Relaxed structures from a DFT study of Be on Ga's site at the extrinsic stacking fault on (111) in GaAs (F-43m)

They can include metastable forms, forms that only their symmetry keeps from distorting, and reference structures, such as a clean host or a free molecule. Many lattices were held, and may come from another functional. Learned potentials proposed many of the starting structures, and made any amorphous part.

A periodic cell with the fault and no guest (16 As and 16 Ga atoms), relaxed in r2SCAN:
32
Lattice="4.0106 0 0 2.0053 3.4733 0 0 0 52.4248" pbc="T T T"
As 0 0 2.441
Ga 4.011 2.316 3.259
As 4.011 2.316 5.715
Ga 2.005 1.158 6.534
As 2.005 1.158 8.99
Ga 0 0 9.808
As 0 0 12.264
Ga 4.011 2.316 13.082
As 4.011 2.316 15.539
Ga 2.005 1.158 16.357
As 2.005 1.158 18.813
Ga 0 0 19.631
As 0 0 22.086
Ga 4.011 2.316 22.91
As 4.011 2.316 25.379
Ga 0 0 26.2
As 0 0 28.652
Ga 2.005 1.158 29.476
As 2.005 1.158 31.945
Ga 0 0 32.766
As 0 0 35.221
Ga 4.011 2.316 36.039
As 4.011 2.316 38.495
Ga 2.005 1.158 39.313
As 2.005 1.158 41.769
Ga 0 0 42.587
As 0 0 45.044
Ga 4.011 2.316 45.862
As 4.011 2.316 48.318
Ga 2.005 1.158 49.136
As 2.005 1.158 51.592
Ga 0 0 52.41

A periodic cell with the fault and a point defect at one site (84 As, 1 Be and 83 Ga atoms, charge -1), relaxed in r2SCAN:
168
Lattice="12.0318 -6.9465 0 0 13.8931 0 0 0 22.9622" pbc="T T T"
As 6.017 -3.47 2.443
As 10.03 -3.476 2.444
As 0.001 -0.001 2.442
As 4.011 0.001 2.441
As 8.022 -0.001 2.442
As 2.007 3.472 2.441
As 6.015 3.472 2.44
As 10.024 3.47 2.444
As 0.004 6.944 2.443
As 4.011 6.946 2.442
As 8.018 6.944 2.444
As 2.006 10.423 2.444
Ga 8.022 -4.632 3.265
Ga 2.007 -1.153 3.273
Ga 6.016 -1.153 3.273
Ga 10.028 -1.159 3.265
Ga 0.006 2.313 3.273
Ga 4.011 2.315 3.27
Ga 8.017 2.313 3.273
Ga 2.01 5.785 3.273
Ga 6.013 5.785 3.273
Ga 10.026 5.788 3.264
Ga 0.001 9.262 3.265
Ga 4.011 9.262 3.264
As 8.021 -4.632 5.718
As 10.028 -1.159 5.717
As 2.008 -1.145 5.727
As 6.015 -1.144 5.727
As 0.013 2.31 5.727
As 4.01 2.315 5.714
As 8.009 2.31 5.727
As 2.017 5.779 5.727
As 6.006 5.779 5.727
As 10.027 5.787 5.717
As 0.001 9.261 5.718
As 4.011 9.262 5.717
Ga 10.032 -5.787 6.543
Ga 4.012 -2.313 6.547
Ga 8.018 -2.313 6.543
Ga 10.022 1.159 6.543
Ga 0.004 4.629 6.547
Ga 8.02 4.629 6.547
Ga 2.007 8.098 6.543
Ga 6.016 8.098 6.543
Ga 0.005 11.58 6.543
Ga 2.021 1.166 6.601
Ga 6 1.167 6.601
Ga 4.012 4.612 6.601
As 10.043 -5.785 9.009
As 4.011 -2.306 9.012
As 8.009 -2.305 9.009
As 10.011 1.162 9.01
As 0.01 4.625 9.013
As 8.013 4.625 9.012
As 2.009 8.087 9.009
As 6.013 8.087 9.009
As 0.013 11.588 9.009
As 2.136 1.232 9.058
As 5.885 1.233 9.057
As 4.012 4.479 9.058
Ga 8.021 -4.632 9.816
Ga 10.032 -1.162 9.815
Ga 2.013 -1.098 9.804
Ga 6.008 -1.097 9.804
Ga 0.057 2.291 9.804
Be 4.012 2.313 9.823
Ga 7.964 2.291 9.804
Ga 2.056 5.75 9.804
Ga 5.967 5.75 9.804
Ga 10.021 5.784 9.814
Ga 0 9.261 9.816
Ga 4.011 9.267 9.814
As 4.011 2.315 12.117
As 8.022 -4.632 12.273
As 2.014 -1.151 12.267
As 6.009 -1.151 12.267
As 10.027 -1.158 12.272
As 0.011 2.318 12.267
As 8.011 2.318 12.267
As 2.009 5.778 12.266
As 6.014 5.778 12.267
As 10.029 5.789 12.272
As 0.001 9.261 12.273
As 4.012 9.261 12.272
Ga 6.015 -3.464 13.086
Ga 10.036 -3.478 13.086
Ga 0.007 0.003 13.086
Ga 8.016 0.003 13.085
Ga 4.011 0.056 13.062
Ga 2.054 3.444 13.062
Ga 5.967 3.444 13.062
Ga 10.018 3.469 13.086
Ga 0.008 6.939 13.086
Ga 4.011 6.939 13.085
Ga 8.014 6.94 13.086
Ga 2.007 10.428 13.086
As 4.011 0.008 15.547
As 2.014 3.468 15.547
As 6.009 3.469 15.547
As 6.016 -3.471 15.564
As 10.03 -3.475 15.563
As 0.001 -0.001 15.563
As 8.022 0 15.562
As 10.025 3.472 15.563
As 0.003 6.944 15.564
As 4.011 6.946 15.563
As 8.02 6.945 15.563
As 2.006 10.422 15.563
Ga 8.022 -4.631 16.383
Ga 2.012 -1.152 16.379
Ga 6.011 -1.152 16.379
Ga 10.027 -1.158 16.383
Ga 0.009 2.317 16.379
Ga 4.012 2.315 16.387
Ga 8.014 2.317 16.378
Ga 2.008 5.781 16.379
Ga 6.015 5.781 16.378
Ga 10.027 5.789 16.383
Ga 0.001 9.261 16.383
Ga 4.011 9.262 16.383
As 8.022 -4.632 18.843
As 2.007 -1.157 18.841
As 6.015 -1.157 18.841
As 10.027 -1.158 18.843
As 0.002 2.315 18.841
As 4.011 2.315 18.846
As 8.02 2.316 18.84
As 2.006 5.786 18.841
As 6.016 5.786 18.84
As 10.027 5.788 18.844
As 0 9.261 18.843
As 4.011 9.262 18.843
Ga 10.028 -5.788 19.664
Ga 4.011 -2.315 19.664
Ga 8.021 -2.315 19.663
Ga 2.007 1.158 19.666
Ga 6.016 1.157 19.666
Ga 10.025 1.158 19.663
Ga 0.001 4.63 19.664
Ga 4.011 4.63 19.666
Ga 8.022 4.631 19.664
Ga 2.007 8.102 19.664
Ga 6.017 8.102 19.663
Ga 0.002 11.577 19.664
As 10.027 -5.79 22.123
As 4.011 -2.316 22.123
As 8.022 -2.316 22.123
As 2.006 1.157 22.124
As 6.017 1.157 22.124
As 10.027 1.157 22.123
As 0 4.63 22.123
As 4.011 4.631 22.124
As 8.022 4.63 22.123
As 2.006 8.104 22.123
As 6.016 8.104 22.123
As 0 11.577 22.123
Ga 6.017 -3.473 22.948
Ga 10.028 -3.474 22.949
Ga 0.001 0 22.948
Ga 4.011 -0.001 22.948
Ga 8.022 0 22.948
Ga 2.005 3.473 22.948
Ga 6.017 3.473 22.947
Ga 10.026 3.472 22.949
Ga 0.002 6.946 22.948
Ga 4.011 6.946 22.948
Ga 8.021 6.946 22.949
Ga 2.006 10.42 22.949

A periodic cell with the fault and a point defect at one site (84 As, 1 Be and 83 Ga atoms, charge -1), relaxed in r2SCAN:
168
Lattice="12.0318 -6.9465 0 0 13.8931 0 0 0 22.9622" pbc="T T T"
As 6.016 -3.474 2.436
As 10.027 -3.474 2.437
As 0 -0.001 2.437
As 4.01 -0.001 2.436
As 8.021 -0.001 2.44
As 2.005 3.472 2.436
As 6.016 3.473 2.435
As 10.026 3.473 2.437
As 0 6.945 2.435
As 4.011 6.945 2.44
As 8.021 6.945 2.437
As 2.006 10.419 2.437
Ga 8.022 -4.632 3.26
Ga 2.005 -1.159 3.262
Ga 6.015 -1.159 3.262
Ga 10.028 -1.159 3.262
Ga 0 2.315 3.262
Ga 4.011 2.314 3.26
Ga 8.022 2.316 3.262
Ga 2.005 5.787 3.262
Ga 6.017 5.788 3.262
Ga 10.027 5.788 3.262
Ga 0 9.261 3.26
Ga 4.011 9.262 3.262
As 8.023 -4.633 5.715
As 2.004 -1.158 5.716
As 6.013 -1.16 5.718
As 10.029 -1.161 5.718
As 0 2.313 5.716
As 4.009 2.314 5.715
As 8.022 2.317 5.718
As 2.003 5.786 5.718
As 6.019 5.787 5.718
As 10.028 5.789 5.716
As 0 9.263 5.715
As 4.01 9.264 5.718
Ga 8.021 -2.316 6.545
Ga 6.016 1.157 6.545
Ga 10.027 1.156 6.545
Ga 4.012 4.63 6.545
Ga 2.005 8.103 6.545
Ga 6.016 8.104 6.545
Ga 10.028 -5.79 6.554
Ga 4.005 -2.313 6.555
Ga 2.004 1.156 6.553
Ga 0 4.624 6.555
Ga 8.027 4.633 6.556
Ga 0 11.578 6.554
As 10.035 -5.794 9.017
As 3.996 -2.308 9.023
As 8.021 -2.318 9.011
As 1.997 1.152 9.016
As 6.015 1.157 9.011
As 10.028 1.158 9.011
As 0 4.614 9.023
As 4.011 4.629 9.011
As 8.035 4.638 9.023
As 2.004 8.104 9.011
As 6.017 8.104 9.011
As 0 11.586 9.017
Ga 8.029 -4.637 9.834
Ga 6.012 -1.161 9.833
Ga 10.03 -1.16 9.833
Ga 4.002 2.309 9.834
Ga 8.02 2.318 9.833
Ga 2.001 5.786 9.833
Ga 6.019 5.785 9.833
Ga 0 9.27 9.834
Ga 4.011 9.265 9.833
Ga 1.995 -1.153 9.891
Ga 0 2.303 9.891
Ga 10.036 5.793 9.892
As 8.029 -4.636 12.283
As 5.999 -1.152 12.284
As 10.029 -1.176 12.284
As 1.874 -1.083 12.33
As 0 2.163 12.33
As 4.003 2.311 12.283
As 8.035 2.326 12.284
As 2.003 5.77 12.284
As 6.033 5.794 12.284
As 10.158 5.864 12.331
As 0 9.27 12.283
As 3.997 9.272 12.284
Ga 6.019 -3.476 13.091
Ga 10.073 -3.514 13.081
Be 0.002 -0.002 13.096
Ga 3.952 -0.021 13.081
Ga 8.021 -0.001 13.094
Ga 1.958 3.432 13.08
Ga 6.012 3.47 13.091
Ga 10.037 3.533 13.08
Ga 0 6.949 13.091
Ga 4.011 6.945 13.094
Ga 8.079 6.925 13.08
Ga 1.994 10.479 13.081
As 0 -0.001 15.414
As 6.017 -3.474 15.566
As 10.036 -3.482 15.561
As 3.999 -0.006 15.561
As 8.022 -0.001 15.568
As 1.996 3.465 15.561
As 6.015 3.472 15.566
As 10.028 3.484 15.561
As 0 6.946 15.566
As 4.011 6.946 15.568
As 8.032 6.941 15.561
As 2.004 10.431 15.561
Ga 8.028 -4.635 16.374
Ga 6.007 -1.155 16.378
Ga 10.028 -1.168 16.378
Ga 1.957 -1.13 16.357
Ga 0.001 2.259 16.356
Ga 4.005 2.311 16.373
Ga 8.029 2.321 16.378
Ga 2.005 5.779 16.378
Ga 6.025 5.792 16.378
Ga 10.075 5.816 16.357
Ga 0 9.268 16.373
Ga 4.004 9.267 16.378
As 8.023 -4.633 18.838
As 1.998 -1.154 18.825
As 6.014 -1.158 18.84
As 10.027 -1.16 18.84
As 0 2.306 18.825
As 4.008 2.313 18.838
As 8.022 2.316 18.84
As 2.005 5.786 18.84
As 6.017 5.788 18.84
As 10.034 5.792 18.825
As 0 9.264 18.838
As 4.009 9.262 18.84
Ga 4.001 -2.311 19.65
Ga 0 4.62 19.65
Ga 8.031 4.636 19.65
Ga 10.031 -5.792 19.657
Ga 8.021 -2.318 19.657
Ga 2.001 1.155 19.657
Ga 6.015 1.158 19.657
Ga 10.028 1.157 19.657
Ga 4.011 4.629 19.657
Ga 2.004 8.104 19.657
Ga 6.017 8.105 19.657
Ga 0 11.581 19.657
As 10.027 -5.79 22.118
As 4.008 -2.315 22.113
As 8.021 -2.316 22.119
As 2.005 1.157 22.118
As 6.016 1.157 22.119
As 10.026 1.157 22.119
As 0 4.628 22.113
As 4.011 4.63 22.119
As 8.023 4.631 22.114
As 2.005 8.103 22.118
As 6.016 8.103 22.119
As 0 11.577 22.119
Ga 6.014 -3.473 22.938
Ga 10.027 -3.474 22.94
Ga 0 -0.001 22.941
Ga 4.01 -0.001 22.94
Ga 8.021 -0.001 22.942
Ga 2.005 3.472 22.94
Ga 6.018 3.474 22.938
Ga 10.027 3.473 22.94
Ga 0 6.943 22.938
Ga 4.011 6.946 22.942
Ga 8.022 6.946 22.94
Ga 2.005 10.419 22.94

A periodic cell with the fault and a point defect at one site (84 As, 1 Be and 83 Ga atoms, charge -1), relaxed in r2SCAN:
168
Lattice="12.0318 -6.9465 0 0 13.8931 0 0 0 22.9622" pbc="T T T"
Ga 10.032 -3.477 0.001
Ga 0.002 0.001 -0.001
Ga 4.01 0.001 -0.001
Ga 2.006 3.471 0
Ga 6.011 3.47 0.001
Ga 2.006 10.426 0
As 6.017 -3.473 2.441
As 0.008 0.005 2.45
As 4.003 0.005 2.449
As 8.021 -0.001 2.442
As 2.006 3.463 2.45
As 10.027 3.474 2.442
As 0.002 6.946 2.441
As 4.01 6.946 2.442
As 8.022 6.946 2.442
As 10.041 -3.482 2.455
As 6.002 3.465 2.456
As 2.006 10.436 2.455
Ga 8.025 -4.629 3.262
Ga 6.009 -1.153 3.262
Ga 10.027 -1.161 3.262
Ga 2.006 -1.146 3.322
Ga 0.011 2.31 3.322
Ga 4.001 2.309 3.322
Ga 8.019 2.318 3.263
Ga 2.006 5.78 3.262
Ga 6.017 5.785 3.263
Ga 10.035 5.793 3.263
Ga 0.005 9.263 3.262
Ga 4.008 9.263 3.262
As 8.039 -4.638 5.715
As 6.009 -1.154 5.714
As 10.042 -1.169 5.715
As 8.005 2.309 5.716
As 2.006 5.78 5.714
As 6.003 5.777 5.716
As 10.035 5.793 5.714
As 0.004 9.28 5.715
As 4.009 9.28 5.715
As 2.006 -1.007 5.763
As 0.132 2.239 5.763
As 3.88 2.24 5.763
Ga 10.085 -5.768 6.513
Ga 3.965 -2.275 6.514
Ga 8.019 -2.313 6.523
Be 2.007 1.157 6.53
Ga 5.959 1.178 6.514
Ga 10.027 1.158 6.526
Ga 0.013 4.57 6.513
Ga 4 4.57 6.514
Ga 8.026 4.633 6.523
Ga 2.007 8.101 6.523
Ga 6.017 8.104 6.526
Ga 0.048 11.617 6.513
As 2.005 1.157 8.847
As 10.038 -5.784 8.993
As 4.001 -2.309 8.994
As 8.021 -2.315 8.998
As 6.005 1.162 8.994
As 10.027 1.157 8.999
As 0.002 4.618 8.993
As 4.009 4.618 8.994
As 8.023 4.631 8.998
As 2.006 8.103 8.998
As 6.016 8.104 8.999
As 0.01 11.584 8.993
Ga 8.03 -4.635 9.81
Ga 6.01 -1.155 9.805
Ga 10.034 -1.164 9.81
Ga 2.005 -1.102 9.79
Ga 0.048 2.287 9.79
Ga 3.961 2.286 9.79
Ga 8.012 2.311 9.81
Ga 2.005 5.781 9.806
Ga 6.009 5.782 9.81
Ga 10.033 5.792 9.805
Ga 0.001 9.271 9.81
Ga 4.009 9.27 9.81
As 8.023 -4.632 12.269
As 6.014 -1.157 12.267
As 10.028 -1.159 12.269
As 2.006 -1.15 12.256
As 0.008 2.311 12.256
As 4.003 2.311 12.257
As 8.02 2.315 12.269
As 2.006 5.786 12.267
As 6.015 5.787 12.269
As 10.03 5.79 12.267
As 0.001 9.263 12.269
As 4.011 9.263 12.269
Ga 6.017 -3.472 13.093
Ga 10.035 -3.479 13.085
Ga 0.005 0.002 13.095
Ga 4.007 0.002 13.094
Ga 8.02 -0.002 13.092
Ga 2.005 3.468 13.094
Ga 6.007 3.467 13.085
Ga 10.026 3.475 13.092
Ga 0.002 6.946 13.093
Ga 4.009 6.946 13.092
Ga 8.023 6.944 13.092
Ga 2.005 10.429 13.085
As 6.017 -3.473 15.568
As 10.03 -3.475 15.562
As 0 0 15.569
As 4.012 0 15.569
As 8.022 -0.001 15.567
As 2.006 3.473 15.569
As 6.014 3.471 15.562
As 10.026 3.473 15.567
As 0.001 6.947 15.568
As 4.011 6.947 15.567
As 8.022 6.945 15.567
As 2.006 10.422 15.562
Ga 8.024 -4.631 16.389
Ga 2.006 -1.157 16.392
Ga 6.017 -1.158 16.393
Ga 10.029 -1.16 16.389
Ga 0.002 2.315 16.393
Ga 4.011 2.315 16.392
Ga 8.02 2.316 16.389
Ga 2.006 5.789 16.393
Ga 6.016 5.787 16.389
Ga 10.027 5.789 16.393
Ga 0.002 9.263 16.389
Ga 4.01 9.263 16.389
As 8.023 -4.632 18.847
As 2.005 -1.158 18.85
As 10.028 -1.159 18.847
As 4.011 2.315 18.85
As 8.02 2.315 18.847
As 6.015 5.787 18.847
As 0.001 9.263 18.847
As 4.011 9.263 18.847
As 6.017 -1.159 18.851
As 0.001 2.315 18.85
As 2.006 5.789 18.851
As 10.026 5.788 18.851
Ga 10.027 -5.789 19.674
Ga 4.011 -2.315 19.674
Ga 8.024 -2.317 19.674
Ga 2.006 1.158 19.675
Ga 6.016 1.157 19.674
Ga 10.027 1.158 19.668
Ga 0.001 4.63 19.674
Ga 4.011 4.63 19.674
Ga 8.02 4.63 19.674
Ga 2.006 8.106 19.674
Ga 6.017 8.103 19.668
Ga 0.001 11.577 19.674
As 10.028 -5.79 22.13
As 4.011 -2.314 22.13
As 8.026 -2.319 22.131
As 2.006 1.157 22.129
As 6.015 1.157 22.13
As 10.026 1.158 22.124
As 0.002 4.629 22.13
As 4.009 4.629 22.13
As 8.017 4.628 22.131
As 2.006 8.109 22.131
As 6.016 8.104 22.124
As 0 11.579 22.13
Ga 6.017 -3.474 22.95
Ga 0.001 6.947 22.95
Ga 8.022 -0.001 22.951
Ga 10.027 3.473 22.951
Ga 4.011 6.947 22.951
Ga 8.021 6.946 22.952

A periodic cell with the fault and a point defect at one site (84 As, 1 Be and 83 Ga atoms, charge -1), relaxed in r2SCAN:
168
Lattice="12.0318 -6.9465 0 0 13.8931 0 0 0 22.9622" pbc="T T T"
As 6.017 -3.474 2.432
As 10.027 -3.473 2.432
As 0.004 0.001 2.425
As 4.012 0 2.43
As 8.02 0.001 2.426
As 2.007 3.472 2.43
As 6.016 3.473 2.43
As 10.028 3.473 2.432
As 0.001 6.946 2.432
As 4.012 6.943 2.425
As 8.023 6.946 2.432
As 2.007 10.418 2.432
Ga 8.023 -4.631 3.255
Ga 2.007 -1.158 3.251
Ga 6.017 -1.157 3.251
Ga 10.025 -1.156 3.252
Ga 0.002 2.315 3.251
Ga 4.012 2.315 3.253
Ga 8.022 2.315 3.251
Ga 2.007 5.787 3.251
Ga 6.017 5.788 3.252
Ga 10.031 5.79 3.252
Ga 0.002 9.261 3.255
Ga 4.012 9.258 3.252
As 8.023 -4.631 5.713
As 2.007 -1.159 5.709
As 6.018 -1.158 5.709
As 10.027 -1.157 5.711
As 0.002 2.315 5.709
As 4.013 2.315 5.711
As 8.023 2.315 5.709
As 2.007 5.788 5.709
As 6.018 5.788 5.71
As 10.03 5.789 5.711
As 0.002 9.261 5.713
As 4.012 9.26 5.711
Ga 10.03 -5.788 6.543
Ga 4.013 -2.316 6.54
Ga 8.022 -2.315 6.543
Ga 2.007 1.157 6.54
Ga 6.019 1.157 6.54
Ga 10.028 1.158 6.543
Ga 0.002 4.63 6.54
Ga 4.013 4.631 6.54
Ga 8.024 4.631 6.54
Ga 2.008 8.102 6.543
Ga 6.018 8.102 6.542
Ga 0.004 11.578 6.542
As 10.031 -5.788 9.012
As 4.012 -2.316 9.009
As 8.019 -2.315 9.012
As 2.007 1.157 9.008
As 6.016 1.158 9.008
As 10.025 1.159 9.013
As 0.002 4.63 9.009
As 4.012 4.629 9.008
As 8.022 4.63 9.009
As 2.006 8.099 9.013
As 6.018 8.1 9.012
As 0.005 11.578 9.012
Ga 8.023 -4.632 9.836
Ga 2.011 -1.155 9.843
Ga 6.013 -1.155 9.843
Ga 10.027 -1.159 9.835
Ga 0.006 2.317 9.843
Ga 4.011 2.314 9.84
Ga 8.017 2.316 9.843
Ga 2.008 5.782 9.844
Ga 6.016 5.783 9.843
Ga 10.028 5.788 9.834
Ga 0.001 9.261 9.836
Ga 4.011 9.26 9.834
As 8.023 -4.632 12.286
As 2.018 -1.15 12.294
As 10.027 -1.158 12.285
As 6.006 -1.149 12.294
As 0.014 2.32 12.294
As 4.012 2.315 12.28
As 8.01 2.32 12.294
As 2.009 5.774 12.294
As 6.016 5.775 12.294
As 10.029 5.788 12.284
As 0.002 9.261 12.286
As 4.012 9.261 12.284
Ga 6.016 -3.468 13.109
Ga 10.033 -3.476 13.11
Ga 0.004 0 13.112
Ga 8.02 0.001 13.114
Ga 10.023 3.47 13.11
Ga 0.005 6.942 13.109
Ga 4.012 6.943 13.114
Ga 8.018 6.942 13.11
Ga 2.007 10.424 13.111
Ga 4.011 0.018 13.168
Ga 2.022 3.463 13.168
Ga 6.002 3.464 13.166
As 6.014 -3.457 15.576
As 10.044 -3.479 15.577
As 0.011 0.005 15.578
As 8.014 0.004 15.58
As 4.012 0.151 15.624
As 2.138 3.397 15.624
As 5.887 3.397 15.623
As 10.012 3.468 15.577
As 0.014 6.934 15.576
As 4.012 6.936 15.58
As 8.011 6.935 15.577
As 2.011 10.436 15.577
Ga 8.023 -4.631 16.383
Ga 10.023 -1.155 16.383
Ga 2.056 -1.12 16.372
Ga 5.968 -1.12 16.372
Ga 0.06 2.339 16.371
Be 4.013 2.315 16.388
Ga 7.966 2.339 16.371
Ga 2.015 5.727 16.372
Ga 6.01 5.727 16.372
Ga 10.034 5.792 16.382
Ga 0.002 9.261 16.383
Ga 4.013 9.256 16.383
As 4.012 2.314 18.682
As 8.022 -4.632 18.842
As 10.029 -1.159 18.843
As 2.01 -1.148 18.836
As 6.014 -1.148 18.836
As 0.012 2.312 18.836
As 8.012 2.313 18.836
As 2.014 5.78 18.836
As 6.01 5.779 18.836
As 10.027 5.788 18.842
As 0.001 9.261 18.842
As 4.012 9.262 18.843
Ga 2.056 1.186 19.625
Ga 5.968 1.186 19.625
Ga 4.012 4.573 19.625
Ga 10.037 -5.785 19.65
Ga 4.012 -2.309 19.651
Ga 8.015 -2.31 19.65
Ga 10.018 1.161 19.65
Ga 0.008 4.626 19.651
Ga 8.017 4.627 19.651
Ga 2.008 8.094 19.65
Ga 6.016 8.093 19.65
Ga 0.01 11.582 19.65
As 10.029 -5.788 22.113
As 4.012 -2.314 22.115
As 8.021 -2.315 22.114
As 2.014 1.161 22.096
As 6.01 1.162 22.096
As 10.026 1.158 22.114
As 0.003 4.629 22.115
As 4.012 4.622 22.095
As 8.021 4.63 22.115
As 2.007 8.101 22.113
As 6.017 8.102 22.113
As 0.003 11.577 22.113
Ga 6.016 -3.474 22.932
Ga 10.028 -3.472 22.933
Ga 0.01 0.004 22.923
Ga 4.012 0.005 22.931
Ga 8.013 0.005 22.924
Ga 2.012 3.47 22.93
Ga 6.013 3.47 22.93
Ga 10.028 3.474 22.933
Ga 0 6.945 22.932
Ga 4.012 6.935 22.924
Ga 8.024 6.945 22.933
Ga 2.008 10.418 22.933

A periodic cell with the fault and a point defect at one site (84 As, 1 Be and 83 Ga atoms, charge -1), relaxed in r2SCAN:
168
Lattice="12.0318 -6.9465 0 0 13.8931 0 0 0 22.9622" pbc="T T T"
As 6.016 -3.473 2.427
As 10.029 -3.475 2.429
As 0.009 0.004 2.409
As 4.005 0.004 2.409
As 8.021 0 2.427
As 2.007 3.464 2.409
As 6.015 3.472 2.429
As 10.029 3.474 2.427
As 0.001 6.944 2.427
As 4.012 6.944 2.427
As 8.024 6.947 2.427
As 2.007 10.421 2.428
Ga 8.023 -4.63 3.246
Ga 2.007 -1.153 3.243
Ga 6.008 -1.153 3.237
Ga 10.027 -1.159 3.246
Ga 0.006 2.312 3.243
Ga 4.007 2.312 3.244
Ga 8.022 2.317 3.246
Ga 2.006 5.777 3.236
Ga 6.019 5.787 3.246
Ga 10.037 5.794 3.236
Ga 0.003 9.261 3.246
Ga 4.011 9.261 3.246
As 8.021 -4.632 5.707
As 2.006 -1.158 5.704
As 6.014 -1.158 5.7
As 10.027 -1.158 5.707
As 0.001 2.314 5.704
As 4.011 2.314 5.705
As 8.023 2.315 5.707
As 2.006 5.785 5.7
As 6.017 5.788 5.707
As 10.03 5.79 5.7
As 0.001 9.26 5.707
As 4.012 9.261 5.707
Ga 10.029 -5.789 6.532
Ga 4.011 -2.315 6.532
Ga 8.02 -2.315 6.531
Ga 2.007 1.157 6.534
Ga 6.016 1.157 6.532
Ga 10.028 1.157 6.536
Ga 0.002 4.629 6.532
Ga 4.011 4.63 6.532
Ga 8.025 4.632 6.531
Ga 2.007 8.101 6.531
Ga 6.017 8.103 6.536
Ga 0.002 11.577 6.532
As 10.028 -5.79 9.005
As 4.011 -2.316 9.005
As 8.021 -2.316 9.004
As 2.006 1.157 9.006
As 6.016 1.157 9.005
As 10.027 1.157 9.009
As 0.001 4.63 9.004
As 4.012 4.629 9.005
As 8.023 4.63 9.004
As 2.006 8.102 9.004
As 6.017 8.103 9.009
As 0.001 11.577 9.004
Ga 8.023 -4.632 9.832
Ga 2.006 -1.159 9.832
Ga 6.016 -1.158 9.832
Ga 10.026 -1.161 9.832
Ga 0.001 2.314 9.832
Ga 4.011 2.314 9.832
Ga 8.021 2.315 9.832
Ga 2.006 5.786 9.831
Ga 6.017 5.786 9.832
Ga 10.027 5.788 9.832
Ga 0.002 9.262 9.832
Ga 4.009 9.261 9.832
As 8.025 -4.631 12.285
As 2.006 -1.156 12.284
As 6.015 -1.157 12.284
As 10.028 -1.161 12.286
As 0.003 2.314 12.284
As 4.01 2.314 12.284
As 8.019 2.316 12.286
As 2.006 5.786 12.284
As 6.016 5.785 12.286
As 10.029 5.789 12.284
As 0.003 9.263 12.285
As 4.009 9.263 12.285
Ga 6.017 -3.474 13.112
Ga 10.032 -3.477 13.123
Ga 0.002 0 13.122
Ga 4.01 0 13.121
Ga 8.022 -0.001 13.113
Ga 2.006 3.471 13.121
Ga 6.011 3.469 13.123
Ga 10.026 3.472 13.113
Ga 0.001 6.946 13.112
Ga 4.011 6.946 13.113
Ga 8.022 6.945 13.113
Ga 2.006 10.425 13.123
As 6.017 -3.473 15.578
As 10.042 -3.482 15.591
As 0.009 0.004 15.585
As 4.004 0.004 15.585
As 8.021 -0.001 15.579
As 2.006 3.463 15.584
As 6.002 3.464 15.591
As 10.028 3.474 15.579
As 0.003 6.945 15.578
As 4.011 6.945 15.579
As 8.024 6.945 15.579
As 2.007 10.435 15.591
Ga 8.025 -4.628 16.401
Ga 6.009 -1.154 16.403
Ga 10.027 -1.162 16.401
Ga 8.02 2.318 16.401
Ga 2.007 5.778 16.403
Ga 6.019 5.784 16.401
Ga 10.037 5.793 16.402
Ga 0.006 9.262 16.401
Ga 4.008 9.263 16.401
Ga 2.007 -1.146 16.46
Ga 0.012 2.309 16.46
Ga 4.001 2.308 16.46
As 8.039 -4.637 18.854
As 6.009 -1.153 18.855
As 10.041 -1.169 18.854
As 2.007 -1.008 18.902
As 0.132 2.24 18.902
As 3.881 2.239 18.902
As 8.006 2.31 18.854
As 2.007 5.778 18.854
As 6.005 5.776 18.854
As 10.037 5.794 18.854
As 0.005 9.278 18.854
As 4.009 9.278 18.854
Ga 10.086 -5.766 19.646
Ga 3.964 -2.277 19.646
Ga 5.96 1.18 19.646
Ga 0.011 4.569 19.646
Ga 4.003 4.569 19.646
Ga 0.05 11.615 19.646
Ga 8.019 -2.313 19.655
Be 2.007 1.157 19.663
Ga 10.028 1.158 19.658
Ga 8.029 4.634 19.656
Ga 2.007 8.099 19.655
Ga 6.018 8.103 19.658
As 2.007 1.157 21.958
As 10.038 -5.792 22.111
As 4.009 -2.306 22.112
As 8.024 -2.316 22.117
As 6.007 1.155 22.112
As 10.028 1.157 22.117
As 0.009 4.623 22.112
As 4.005 4.623 22.112
As 8.022 4.63 22.117
As 2.007 8.105 22.117
As 6.017 8.103 22.117
As 0.005 11.587 22.111
Ga 6.01 -3.468 22.926
Ga 10.034 -3.477 22.927
Ga 0.05 0.028 22.9
Ga 3.963 0.028 22.901
Ga 8.014 0.003 22.927
Ga 2.007 3.416 22.9
Ga 6.012 3.469 22.927
Ga 10.036 3.479 22.926
Ga 0.003 6.937 22.926
Ga 4.011 6.936 22.926
Ga 8.032 6.95 22.926
Ga 2.007 10.426 22.927
